Relaxed structures: LiZnCdGaSe4

Biaxial strain was applied to LiZnCdGaSe4 in the (110) plane. Positive strain is tensile. The atoms and the rest of the lattice relaxed, so that the only stress is the imposed one.

LiZnCdGaSe4 (I-4), relaxed in HSE06 (VASP):
{"group": "I-4", "cell": {"a": 5.91, "c": 11.304}, "sites": [["Cd", "2d", 0, 0.5, 0.75], ["Ga", "2b", 0, 0, 0.5], ["Li", "2a", 0, 0, 0], ["Se", "8g", 0.2271, 0.7466, 0.381], ["Zn", "2c", 0, 0.5, 0.25]]}

LiZnCdGaSe4 (I-4), relaxed in PBEsol (VASP):
{"group": "I-4", "cell": {"a": 5.866, "c": 11.198}, "sites": [["Cd", "2d", 0, 0.5, 0.75], ["Ga", "2b", 0, 0, 0.5], ["Li", "2a", 0, 0, 0], ["Se", "8g", 0.2283, 0.2559, 0.3805], ["Zn", "2c", 0, 0.5, 0.25]]}

LiZnCdGaSe4 (I-4), +0.75% biaxial strain in the (110) plane, relaxed in HSE06 (VASP):
{"group": "C2", "cell": {"a": 8.306, "b": 11.389, "c": 5.912, "beta": 134.59}, "sites": [["Cd", "2b", 0, 0.751, 0.5], ["Ga", "2a", 0, 0.5001, 0], ["Li", "2a", 0, 0.0013, 0], ["Se", "4c", 0.2273, 0.3801, 0.9734], ["Se", "4c", 0.2479, 0.1186, 0.5217], ["Zn", "2b", 0, 0.2502, 0.5]]}

LiZnCdGaSe4 (I-4), +0.75% biaxial strain in the (110) plane, relaxed in PBEsol (VASP):
{"group": "C2", "cell": {"a": 8.242, "b": 11.281, "c": 5.868, "beta": 134.58}, "sites": [["Cd", "2b", 0, 0.751, 0.5], ["Ga", "2a", 0, 0.5001, 0], ["Li", "2a", 0, 0.0014, 0], ["Se", "4c", 0.2285, 0.3796, 0.9721], ["Se", "4c", 0.2454, 0.119, 0.5181], ["Zn", "2b", 0, 0.2503, 0.5]]}

LiZnCdGaSe4 (I-4), +0.75% biaxial strain in the (110) plane, relaxed in r2SCAN (VASP):
{"group": "C2", "cell": {"a": 8.29, "b": 11.333, "c": 5.903, "beta": 134.58}, "sites": [["Cd", "2b", 0, 0.7511, 0.5], ["Ga", "2a", 0, 0.4999, 0], ["Li", "2a", 0, 0.0018, 0], ["Se", "4c", 0.2267, 0.3798, 0.9713], ["Se", "4c", 0.2466, 0.1187, 0.5212], ["Zn", "2b", 0, 0.2502, 0.5]]}

LiZnCdGaSe4 (I-4), +1.5% biaxial strain in the (110) plane, relaxed in HSE06 (VASP):
{"group": "C2", "cell": {"a": 8.258, "b": 11.474, "c": 5.917, "beta": 134.2}, "sites": [["Cd", "2b", 0, 0.7519, 0.5], ["Ga", "2a", 0, 0.5002, 0], ["Li", "2a", 0, 0.0024, 0], ["Se", "4c", 0.2274, 0.3793, 0.9733], ["Se", "4c", 0.2493, 0.1182, 0.5241], ["Zn", "2b", 0, 0.2505, 0.5]]}

LiZnCdGaSe4 (I-4), +1.5% biaxial strain in the (110) plane, relaxed in PBEsol (VASP):
{"group": "C2", "cell": {"a": 8.19, "b": 11.365, "c": 5.87, "beta": 134.17}, "sites": [["Cd", "2b", 0, 0.752, 0.5], ["Ga", "2a", 0, 0.5002, 0], ["Li", "2a", 0, 0.0026, 0], ["Se", "4c", 0.2287, 0.3787, 0.9719], ["Se", "4c", 0.2468, 0.1186, 0.5204], ["Zn", "2b", 0, 0.2506, 0.5]]}

LiZnCdGaSe4 (I-4), +1.5% biaxial strain in the (110) plane, relaxed in r2SCAN (VASP):
{"group": "C2", "cell": {"a": 8.239, "b": 11.417, "c": 5.906, "beta": 134.18}, "sites": [["Cd", "2b", 0, 0.752, 0.5], ["Ga", "2a", 0, 0.4999, 0], ["Li", "2a", 0, 0.0033, 0], ["Se", "4c", 0.227, 0.3789, 0.9711], ["Se", "4c", 0.248, 0.1182, 0.5236], ["Zn", "2b", 0, 0.2505, 0.5]]}

LiZnCdGaSe4 (I-4), +2.25% biaxial strain in the (110) plane, relaxed in HSE06 (VASP):
{"group": "C2", "cell": {"a": 8.212, "b": 11.559, "c": 5.922, "beta": 133.82}, "sites": [["Cd", "2b", 0, 0.7528, 0.5], ["Ga", "2a", 0, 0.5004, 0], ["Li", "2a", 0, 0.003, 0], ["Se", "4c", 0.2274, 0.3786, 0.9731], ["Se", "4c", 0.2494, 0.6179, 0.4738], ["Zn", "2b", 0, 0.2507, 0.5]]}

LiZnCdGaSe4 (I-4), +2.25% biaxial strain in the (110) plane, relaxed in PBEsol (VASP):
{"group": "C2", "cell": {"a": 8.141, "b": 11.449, "c": 5.874, "beta": 133.77}, "sites": [["Cd", "2b", 0, 0.753, 0.5], ["Ga", "2a", 0, 0.5003, 0], ["Li", "2a", 0, 0.0037, 0], ["Se", "4c", 0.2288, 0.3779, 0.9717], ["Se", "4c", 0.2481, 0.1182, 0.5226], ["Zn", "2b", 0, 0.2509, 0.5]]}

LiZnCdGaSe4 (I-4), +2.25% biaxial strain in the (110) plane, relaxed in r2SCAN (VASP):
{"group": "C2", "cell": {"a": 8.192, "b": 11.502, "c": 5.911, "beta": 133.79}, "sites": [["Cd", "2b", 0, 0.7531, 0.5], ["Ga", "2a", 0, 0.5002, 0], ["Li", "2a", 0, 0.0039, 0], ["Se", "4c", 0.227, 0.3782, 0.9708], ["Se", "4c", 0.2493, 0.1179, 0.5256], ["Zn", "2b", 0, 0.2506, 0.5]]}

LiZnCdGaSe4 (I-4), +2.25% biaxial strain in the (110) plane, other dimensions held, relaxed in HSE06 (VASP):
{"group": "C2", "cell": {"a": 8.357, "b": 11.559, "c": 5.976, "beta": 134.36}, "sites": [["Cd", "2b", 0, 0.7485, 0.5], ["Ga", "2a", 0, 0.4997, 0], ["Li", "2a", 0, 0.9986, 0], ["Se", "4c", 0.2238, 0.3809, 0.4731], ["Se", "4c", 0.2482, 0.1209, 0.9737], ["Zn", "2b", 0, 0.2496, 0.5]]}

LiZnCdGaSe4 (I-4), +2.25% biaxial strain in the (110) plane, other dimensions held, relaxed in PBEsol (VASP):
{"group": "C2", "cell": {"a": 8.296, "b": 11.449, "c": 5.933, "beta": 134.36}, "sites": [["Cd", "2b", 0, 0.7485, 0.5], ["Ga", "2a", 0, 0.4998, 0], ["Li", "2a", 0, 0.9982, 0], ["Se", "4c", 0.2248, 0.3804, 0.4765], ["Se", "4c", 0.2456, 0.1216, 0.9724], ["Zn", "2b", 0, 0.2495, 0.5]]}

LiZnCdGaSe4 (I-4), +2.25% biaxial strain in the (110) plane, other dimensions held, relaxed in r2SCAN (VASP):
{"group": "C2", "cell": {"a": 8.347, "b": 11.502, "c": 5.969, "beta": 134.36}, "sites": [["Cd", "2b", 0, 0.7515, 0.5], ["Ga", "2a", 0, 0.5002, 0], ["Li", "2a", 0, 0.0018, 0], ["Se", "4c", 0.2249, 0.3788, 0.9716], ["Se", "4c", 0.2493, 0.1193, 0.5263], ["Zn", "2b", 0, 0.2505, 0.5]]}
